Relaxed structures from a DFT study of cleavage through a sheet of N on Si sites in the (111) plane of Si (Fd-3m); 1.95 N per nm² or 1 per 4 primitive cells of the plane, neutral cell, cut between atomic planes 2.36 Å apart

They can include metastable forms, forms that only their symmetry keeps from distorting, and reference structures, such as a clean host or a free molecule. Many lattices were held, and may come from another functional. Learned potentials proposed many of the starting structures, and made any amorphous part.

A slab (1 N and 47 Si atoms), relaxed in r2SCAN with the first 16 atoms held:
48
Lattice="7.6933 0 0 3.8467 6.6626 0 0 0 29" pbc="T T F"
Si 3.845 0 12.532
Si 7.691 0 12.532
Si 5.768 3.331 12.532
Si 9.615 3.331 12.532
Si 1.921 1.11 13.317
Si 5.768 1.11 13.317
Si 3.845 4.442 13.317
Si 7.691 4.442 13.317
Si 1.921 1.11 15.672
Si 5.768 1.11 15.672
Si 3.845 4.442 15.672
Si 7.691 4.442 15.672
Si 3.845 2.221 16.458
Si 7.691 2.221 16.458
Si 5.768 5.552 16.458
Si 9.615 5.552 16.458
Si 7.691 1.15 5.849
Si 3.845 1.149 5.852
Si 1.921 0.027 6.337
Si 5.769 0.027 6.337
Si 5.768 4.511 7.122
Si 9.615 4.511 7.122
Si 3.845 3.12 7.169
Si 7.691 3.12 7.168
Si 5.768 5.482 9.34
Si 9.615 5.482 9.34
Si 3.845 2.284 9.402
Si 7.691 2.284 9.402
Si 3.845 6.654 10.077
Si 7.691 6.654 10.078
Si 1.921 3.317 10.25
Si 5.768 3.317 10.25
Si 3.845 2.231 18.806
Si 5.761 5.552 18.805
Si 9.622 5.552 18.805
Si 7.691 2.223 18.858
Si 3.845 0.002 19.565
Si 1.928 3.338 19.622
Si 5.761 3.338 19.622
Si 3.845 6.657 19.626
Si 2.261 3.524 21.985
Si 5.429 3.524 21.985
Si 3.845 6.269 21.989
Si 7.691 6.659 21.996
Si 1.838 1.155 22.105
Si 5.852 1.155 22.105
Si 7.691 4.341 22.1
N 3.845 4.439 22.249

A slab (1 N and 47 Si atoms), relaxed in r2SCAN with the first 16 atoms held:
48
Lattice="7.6933 0 0 3.8467 6.6626 0 0 0 29" pbc="T T F"
Si 0 0 12.532
Si 3.847 0 12.532
Si 1.923 3.331 12.532
Si 5.77 3.331 12.532
Si 1.923 1.11 13.317
Si 5.77 1.11 13.317
Si 3.847 4.442 13.317
Si 7.693 4.442 13.317
Si 1.923 1.11 15.672
Si 5.77 1.11 15.672
Si 3.847 4.442 15.672
Si 7.693 4.442 15.672
Si 3.847 2.221 16.458
Si 7.693 2.221 16.458
Si 5.77 5.552 16.458
Si 9.617 5.552 16.458
Si 3.846 1.144 5.849
Si 7.693 1.144 5.853
Si 1.923 0.018 6.335
Si 5.769 0.019 6.334
Si 5.77 4.505 7.119
Si 9.616 4.505 7.119
Si 3.846 3.115 7.167
Si 7.693 3.115 7.169
Si 5.77 5.482 9.336
Si 9.617 5.482 9.336
Si 3.845 2.284 9.401
Si 7.692 2.284 9.403
Si 3.847 6.653 10.077
Si 7.694 6.653 10.077
Si 1.922 3.318 10.25
Si 5.768 3.318 10.25
Si 3.88 2.215 18.774
Si 5.717 5.562 18.835
Si 9.543 5.555 18.769
Si 7.75 2.232 18.896
Si 3.803 0.018 19.635
Si 5.782 3.327 19.595
Si 2.04 3.377 19.634
Si 11.438 6.634 19.575
Si 2.918 3.772 21.849
Si 5.265 3.102 21.912
Si 11.064 6.267 21.884
Si 4.033 0.201 22.007
Si 6.226 5.233 22.351
N 5.045 6.484 22.421
Si 2.141 1.317 22.857
Si 5.861 1.067 23.138

A slab (1 N and 47 Si atoms), relaxed in r2SCAN with the first 16 atoms held:
48
Lattice="7.6933 0 0 3.8467 6.6626 0 0 0 29" pbc="T T F"
Si 3.846 0 12.532
Si 7.692 0 12.532
Si 5.769 3.331 12.532
Si 9.616 3.331 12.532
Si 1.922 1.11 13.317
Si 5.769 1.11 13.317
Si 3.846 4.442 13.317
Si 7.692 4.442 13.317
Si 1.922 1.11 15.672
Si 5.769 1.11 15.672
Si 3.846 4.442 15.672
Si 7.692 4.442 15.672
Si 3.846 2.221 16.458
Si 7.692 2.221 16.458
Si 5.769 5.552 16.458
Si 9.616 5.552 16.458
Si 3.846 1.142 5.854
Si 7.692 1.142 5.854
Si 1.922 0.016 6.339
Si 5.769 0.016 6.339
Si 5.769 4.503 7.12
Si 9.616 4.503 7.12
Si 3.846 3.114 7.168
Si 7.692 3.114 7.168
Si 5.769 5.481 9.338
Si 9.616 5.481 9.338
Si 3.846 2.284 9.401
Si 7.692 2.283 9.401
Si 3.846 6.654 10.077
Si 7.692 6.654 10.077
Si 1.922 3.316 10.25
Si 5.769 3.316 10.25
Si 5.777 5.541 18.766
Si 9.608 5.541 18.766
Si 7.692 2.242 18.865
Si 3.846 2.265 18.88
Si 3.846 6.622 19.531
Si 7.692 6.651 19.521
Si 5.768 3.361 19.741
Si 9.617 3.361 19.741
Si 7.692 5.999 21.776
Si 3.846 6.361 21.882
Si 5.737 4.721 21.983
Si 9.647 4.721 21.983
Si 1.621 2.408 22.166
Si 6.07 2.408 22.166
N 7.692 1.575 22.343
Si 3.846 1.431 22.883

A slab (1 N and 47 Si atoms), relaxed in r2SCAN with the first 16 atoms held:
48
Lattice="7.6933 0 0 3.8467 6.6626 0 0 0 29" pbc="T T F"
Si 0 0 12.532
Si 3.847 0 12.532
Si 1.923 3.331 12.532
Si 5.77 3.331 12.532
Si 1.923 1.11 13.317
Si 5.77 1.11 13.317
Si 3.847 4.442 13.317
Si 7.693 4.442 13.317
Si 1.923 1.11 15.672
Si 5.77 1.11 15.672
Si 3.847 4.442 15.672
Si 7.693 4.442 15.672
Si 3.847 2.221 16.458
Si 7.693 2.221 16.458
Si 5.77 5.552 16.458
Si 9.617 5.552 16.458
Si 7.695 1.146 5.85
Si 3.849 1.145 5.855
Si 1.924 0.022 6.34
Si 5.772 0.02 6.337
Si 5.772 4.506 7.119
Si 9.618 4.506 7.119
Si 3.848 3.118 7.168
Si 7.695 3.116 7.168
Si 5.771 5.484 9.337
Si 9.617 5.483 9.337
Si 3.847 2.286 9.401
Si 7.693 2.285 9.402
Si 3.847 6.655 10.077
Si 7.694 6.656 10.078
Si 1.924 3.318 10.25
Si 5.77 3.319 10.25
Si 7.757 2.271 18.776
Si 5.78 5.531 18.75
Si 3.879 2.199 18.876
Si 9.632 5.577 18.885
Si 0.092 0.059 19.535
Si 1.986 3.345 19.714
Si 5.841 3.346 19.658
Si 7.638 6.624 19.653
Si 0.652 0.278 21.826
Si 6.845 3.972 21.91
Si 6.997 6.296 21.924
Si 8.824 2.741 21.972
Si 4.95 2.695 22.07
Si 2.999 4.234 22.064
N 10.688 6.007 22.481
Si 5.384 0.358 22.999

A slab (1 N and 47 Si atoms, net moment 1.4 μB), relaxed in r2SCAN with the first 16 atoms held:
48
Lattice="7.6933 0 0 3.8467 6.6626 0 0 0 29" pbc="T T F"
Si 3.845 0 12.532
Si 7.691 0 12.532
Si 5.768 3.331 12.532
Si 9.615 3.331 12.532
Si 1.921 1.11 13.317
Si 5.768 1.11 13.317
Si 3.845 4.442 13.317
Si 7.691 4.442 13.317
Si 1.921 1.11 15.672
Si 5.768 1.11 15.672
Si 3.845 4.442 15.672
Si 7.691 4.442 15.672
Si 3.845 2.221 16.458
Si 7.691 2.221 16.458
Si 5.768 5.552 16.458
Si 9.615 5.552 16.458
Si 7.691 1.145 5.85
Si 3.845 1.144 5.852
Si 1.921 0.021 6.339
Si 5.768 0.021 6.339
Si 5.768 4.505 7.12
Si 9.615 4.505 7.12
Si 3.845 3.116 7.169
Si 7.691 3.115 7.169
Si 5.768 5.483 9.337
Si 9.615 5.483 9.337
Si 3.845 2.284 9.403
Si 7.691 2.284 9.403
Si 3.845 6.654 10.078
Si 7.691 6.654 10.078
Si 1.921 3.318 10.25
Si 5.768 3.318 10.25
Si 3.845 2.226 18.803
Si 5.764 5.551 18.803
Si 9.618 5.551 18.803
Si 7.691 2.221 18.868
Si 3.845 0 19.581
Si 1.937 3.341 19.606
Si 5.753 3.341 19.606
Si 3.845 6.645 19.607
Si 3.845 0.002 22.007
Si 2.24 3.517 21.956
Si 5.449 3.517 21.956
Si 3.845 6.295 21.957
N 3.845 4.443 22.231
Si 1.86 1.147 22.281
Si 5.83 1.147 22.281
Si 7.691 4.373 22.282

A slab (1 N and 47 Si atoms, net moment 1 μB), relaxed in r2SCAN with the first 16 atoms held:
48
Lattice="7.6933 0 0 3.8467 6.6626 0 0 0 29" pbc="T T F"
Si 0 0 12.532
Si 3.847 0 12.532
Si 1.923 3.331 12.532
Si 5.77 3.331 12.532
Si 1.923 1.11 13.317
Si 5.77 1.11 13.317
Si 3.847 4.442 13.317
Si 7.693 4.442 13.317
Si 1.923 1.11 15.672
Si 5.77 1.11 15.672
Si 3.847 4.442 15.672
Si 7.693 4.442 15.672
Si 3.847 2.221 16.458
Si 7.693 2.221 16.458
Si 5.77 5.552 16.458
Si 9.617 5.552 16.458
Si 3.845 1.143 5.851
Si 7.692 1.143 5.853
Si 1.922 0.017 6.338
Si 5.769 0.017 6.337
Si 5.769 4.503 7.119
Si 9.615 4.503 7.118
Si 3.845 3.114 7.168
Si 7.692 3.114 7.169
Si 5.769 5.482 9.336
Si 9.617 5.483 9.336
Si 3.845 2.284 9.402
Si 7.691 2.284 9.403
Si 3.846 6.653 10.077
Si 7.693 6.654 10.077
Si 1.922 3.318 10.249
Si 5.767 3.318 10.25
Si 3.883 2.22 18.773
Si 5.715 5.567 18.837
Si 9.544 5.552 18.766
Si 7.746 2.23 18.897
Si 3.806 0.021 19.627
Si 5.784 3.333 19.601
Si 2.037 3.374 19.629
Si 11.431 6.632 19.585
Si 2.9 3.746 21.847
Si 5.257 3.095 21.913
Si 11.046 6.288 21.898
Si 4.037 0.185 21.998
Si 6.202 5.241 22.367
N 5.031 6.496 22.439
Si 2.164 1.335 22.813
Si 5.835 1.062 23.174

A periodic cell of the crystal with a sheet of the guest (1 N and 47 Si atoms), relaxed in r2SCAN with its height free:
48
Lattice="7.6933 0 0 3.8467 6.6626 0 0 0 18.6103" pbc="T T T"
Si 2.06 1.161 0.803
Si 7.721 4.429 1.148
Si 5.829 1.107 1.168
Si 3.898 4.452 1.168
Si 7.817 2.183 1.791
Si 5.823 5.636 1.791
Si 3.888 2.216 1.881
Si 9.648 5.542 1.912
Si 3.867 2.204 4.225
Si 7.764 2.187 4.167
Si 9.643 5.539 4.25
Si 5.801 5.587 4.167
Si 5.818 3.33 4.923
Si 1.951 3.315 5.011
Si 3.877 6.652 5.001
Si 7.718 6.653 5.011
Si 5.777 3.307 7.313
Si 1.925 3.304 7.357
Si 3.853 6.638 7.35
Si 7.695 6.635 7.357
Si 1.924 1.083 8.132
Si 5.773 1.081 8.13
Si 3.847 4.416 8.13
Si 7.69 4.411 8.125
Si 1.906 1.072 10.475
Si 5.748 1.051 10.497
Si 3.809 4.41 10.497
Si 7.657 4.392 10.476
Si 3.827 2.181 11.249
Si 7.673 2.173 11.254
Si 5.743 5.516 11.254
Si 9.557 5.489 11.322
Si 3.815 2.174 13.59
Si 7.658 2.165 13.6
Si 5.728 5.507 13.6
Si 9.497 5.454 13.745
Si 11.474 6.596 14.326
Si 5.74 3.285 14.364
Si 3.731 0.006 14.489
Si 1.895 3.186 14.489
Si 11.205 6.441 16.6
Si 5.804 3.323 16.7
Si 3.593 0.183 16.868
Si 1.979 2.978 16.868
Si 7.738 4.439 17.441
Si 5.682 1.106 17.458
Si 3.823 4.326 17.458
N 2.277 1.286 17.598

A periodic cell of the crystal with a sheet of the guest (Si47N, net moment 0.5 μB), relaxed in r2SCAN with its height free:
{"group": "P3m1", "cell": {"a": 7.693, "c": 18.576}, "sites": [["N", "1b", "1/3", "2/3", 0.0611], ["Si", "1a", 0, 0, 0.102], ["Si", "1a", 0, 0, 0.2278], ["Si", "1a", 0, 0, 0.6069], ["Si", "1a", 0, 0, 0.736], ["Si", "1b", "1/3", "2/3", 0.4369], ["Si", "1b", "1/3", "2/3", 0.5629], ["Si", "1b", "1/3", "2/3", 0.9579], ["Si", "1c", "2/3", "1/3", 0.2593], ["Si", "1c", "2/3", "1/3", 0.3899], ["Si", "1c", "2/3", "1/3", 0.7715], ["Si", "1c", "2/3", "1/3", 0.8972], ["Si", "3d", 0.0003, 0.5002, 0.6046], ["Si", "3d", 0.0006, 0.5003, 0.7309], ["Si", "3d", 0.0092, 0.5046, 0.2233], ["Si", "3d", 0.0326, 0.5163, 0.0965], ["Si", "3d", 0.1668, 0.3336, 0.2692], ["Si", "3d", 0.1668, 0.3336, 0.3952], ["Si", "3d", 0.1696, 0.3391, 0.7753], ["Si", "3d", 0.1712, 0.3424, 0.9027], ["Si", "3d", 0.3325, 0.1663, 0.9378], ["Si", "3d", 0.3335, 0.1667, 0.563], ["Si", "3d", 0.3345, 0.1672, 0.0626], ["Si", "3d", 0.3349, 0.1675, 0.4358]]}

A periodic cell of the crystal with a sheet of the guest (1 N and 47 Si atoms, net moment 0.8 μB), relaxed in r2SCAN with its height free:
48
Lattice="7.6933 0 0 3.8467 6.6626 0 0 0 18.6135" pbc="T T T"
Si 2.074 1.165 0.796
Si 7.727 4.428 1.144
Si 5.837 1.107 1.157
Si 3.906 4.452 1.157
Si 7.825 2.181 1.784
Si 5.83 5.637 1.784
Si 3.899 2.219 1.877
Si 9.656 5.542 1.905
Si 3.873 2.203 4.22
Si 7.77 2.185 4.16
Si 9.648 5.538 4.242
Si 5.806 5.587 4.16
Si 5.823 3.329 4.916
Si 1.957 3.314 5.005
Si 3.882 6.65 4.995
Si 7.723 6.651 5.005
Si 5.781 3.305 7.306
Si 3.858 6.636 7.343
Si 1.929 3.302 7.351
Si 7.699 6.633 7.351
Si 1.929 1.081 8.125
Si 5.777 1.079 8.123
Si 3.851 4.414 8.123
Si 7.693 4.409 8.118
Si 5.75 1.046 10.49
Si 1.908 1.069 10.468
Si 3.809 4.407 10.49
Si 7.657 4.388 10.468
Si 3.83 2.178 11.241
Si 7.674 2.169 11.248
Si 5.744 5.512 11.248
Si 9.554 5.483 11.317
Si 3.817 2.171 13.581
Si 7.658 2.156 13.593
Si 5.725 5.504 13.593
Si 9.496 5.45 13.736
Si 11.468 6.588 14.321
Si 5.743 3.283 14.357
Si 3.728 0.003 14.479
Si 1.895 3.178 14.479
Si 11.24 6.457 16.605
Si 5.805 3.318 16.693
Si 3.604 0.189 16.859
Si 1.994 2.977 16.859
Si 7.735 4.433 17.44
Si 5.69 1.102 17.451
Si 3.828 4.328 17.451
N 2.297 1.293 17.599
